Relaxed structures: Ba0.5Pb0.5TiO3/NaTa0.5Sb0.5O3 on Ba0.5Pb0.5TiO3(001)

Each layer is strained to the substrate's lattice, and an alloy is one ordered cell. In a superlattice, the layers' middles were held while the interfaces relaxed.

Bulk NaTa0.5Sb0.5O3, strained in its (001) plane, started from a⁻a⁻c⁺ tilts (NaTa0.5Sb0.5O3), relaxed in r2SCAN:
{"group": "P2_1/c", "cell": {"a": 5.606, "b": 5.606, "c": 9.502, "beta": 126.14}, "sites": [["Na", "4e", 0.2425, 0.5118, 0.2499], ["O", "4e", 0.1993, 0.736, 0.9631], ["O", "4e", 0.227, 0.2365, 0.9629], ["O", "4e", 0.3226, 0.5059, 0.7493], ["Sb", "2a", 0, 0, 0], ["Ta", "2d", 0.5, 0, 0.5]]}

Bulk NaTa0.5Sb0.5O3, strained in its (001) plane, started from a⁻a⁻c⁻ tilts (NaTa0.5Sb0.5O3), relaxed in r2SCAN:
{"group": "C2/m", "cell": {"a": 9.5, "b": 5.606, "c": 5.606, "beta": 126.16}, "sites": [["Na", "4i", 0.2499, 0.5, 0.7584], ["O", "4i", 0.2493, 0.5, 0.324], ["O", "8j", 0.0379, 0.2498, 0.7877], ["Sb", "2b", 0, 0.5, 0], ["Ta", "2c", 0, 0, 0.5]]}

A superlattice of the two layers (5 Ba, 13 Na, 72 O, 6 Pb, 7 Sb, 6 Ta and 11 Ti atoms), relaxed in r2SCAN:
120
Lattice="5.606 0 0 0 5.606 0 -0.0079 0 46.7466" pbc="T T T"
O 4.245 1.394 0.141
O 4.243 4.174 0.172
Ba 2.794 0.018 1.988
O 2.69 2.776 1.964
Pb 5.596 3.025 2.002
O 0.075 5.521 2.011
Ti 0.005 0.146 3.936
O 4.197 4.125 3.933
O 1.403 1.355 4.015
O 4.204 1.35 3.954
Ti 2.787 2.879 4.01
O 1.407 4.135 4.006
O 2.827 2.806 5.948
Ba 2.804 0.029 5.959
Pb 5.595 2.96 5.961
O 5.59 5.512 5.958
Ti 0 0 7.929
O 1.394 1.409 7.928
O 4.212 1.409 7.931
Ti 2.803 2.803 7.929
O 1.394 4.197 7.928
O 4.212 4.197 7.931
O 0.002 0 9.912
Ba 2.803 0 9.912
Pb 0 2.803 9.912
O 2.8 2.803 9.912
Ti 0 0 11.894
O 1.394 1.409 11.896
O 4.212 1.409 11.892
Ti 2.803 2.803 11.894
O 1.394 4.197 11.896
O 4.212 4.197 11.892
O -0.002 0 13.876
Ba 2.803 0 13.876
Pb 0 2.803 13.876
O 2.806 2.803 13.876
O 1.395 1.358 15.844
O 1.4 4.146 15.836
Ti -0.002 0.122 15.857
O 4.214 1.354 15.873
Ti 2.781 2.887 15.866
O 4.205 4.139 15.879
O 2.758 2.799 17.848
Pb 5.559 3.02 17.807
O 0.04 5.495 17.837
Ba 2.79 0.051 17.867
O 4.225 1.36 19.744
O 4.248 4.111 19.743
Ti 5.584 0.156 19.826
Ti 2.8 2.903 19.821
O 1.393 1.354 19.903
O 1.441 4.158 19.913
Pb 5.59 2.943 21.59
Na 2.784 0.13 21.653
O 3.031 2.715 21.783
O 5.379 5.55 21.783
O 1.304 1.495 23.546
O 1.533 4.32 23.48
Ta 0.012 0.013 23.721
Sb 2.805 2.804 23.72
O 4.333 4.078 23.943
O 4.109 1.29 23.957
O 2.439 2.853 25.639
Na 2.825 5.533 25.642
O 0.379 0.001 25.661
Na 5.587 2.742 25.663
O 4.11 1.306 27.283
O 4.295 4.107 27.302
Ta 2.808 2.8 27.568
Sb -0.003 5.6 27.569
O 1.311 1.488 27.829
O 1.491 4.283 27.851
Na 2.761 0.069 29.482
O 3.213 2.758 29.489
Na 0.04 2.868 29.481
O 5.195 5.574 29.478
O 1.319 1.477 31.113
O 1.476 4.283 31.115
Ta -0.003 0 31.398
Sb 2.8 2.803 31.398
O 4.124 1.323 31.682
O 4.281 4.129 31.684
O 0.407 0.033 33.322
Na 5.56 2.737 33.317
O 2.389 2.836 33.312
Na 2.841 5.54 33.317
O 4.121 1.326 34.95
O 4.278 4.126 34.952
Sb -0.004 0 35.236
Ta 2.799 2.803 35.236
O 1.32 1.48 35.519
O 1.477 4.28 35.521
O 5.19 5.573 37.149
Na 2.756 0.066 37.155
O 3.209 2.77 37.159
Na 0.037 2.869 37.154
O 1.311 1.484 38.78
O 1.478 4.291 38.785
Ta -0.006 0.002 39.068
Sb 2.797 2.804 39.064
O 4.115 1.32 39.35
O 4.284 4.126 39.353
O 0.399 0.048 40.987
Na 5.559 2.729 40.989
O 2.387 2.843 40.97
Na 2.836 5.531 40.985
O 4.089 1.301 42.634
O 4.305 4.106 42.635
Sb -0.001 0.008 42.898
Ta 2.786 2.807 42.887
O 1.281 1.524 43.164
O 1.512 4.324 43.157
Na 2.775 0.044 44.821
O 3.139 2.775 44.806
O 5.273 5.562 44.822
Na 0.005 2.919 44.873
O 1.433 1.348 46.591
O 1.398 4.174 46.628
Ti 5.577 0.063 46.651
Sb 2.811 2.805 46.719
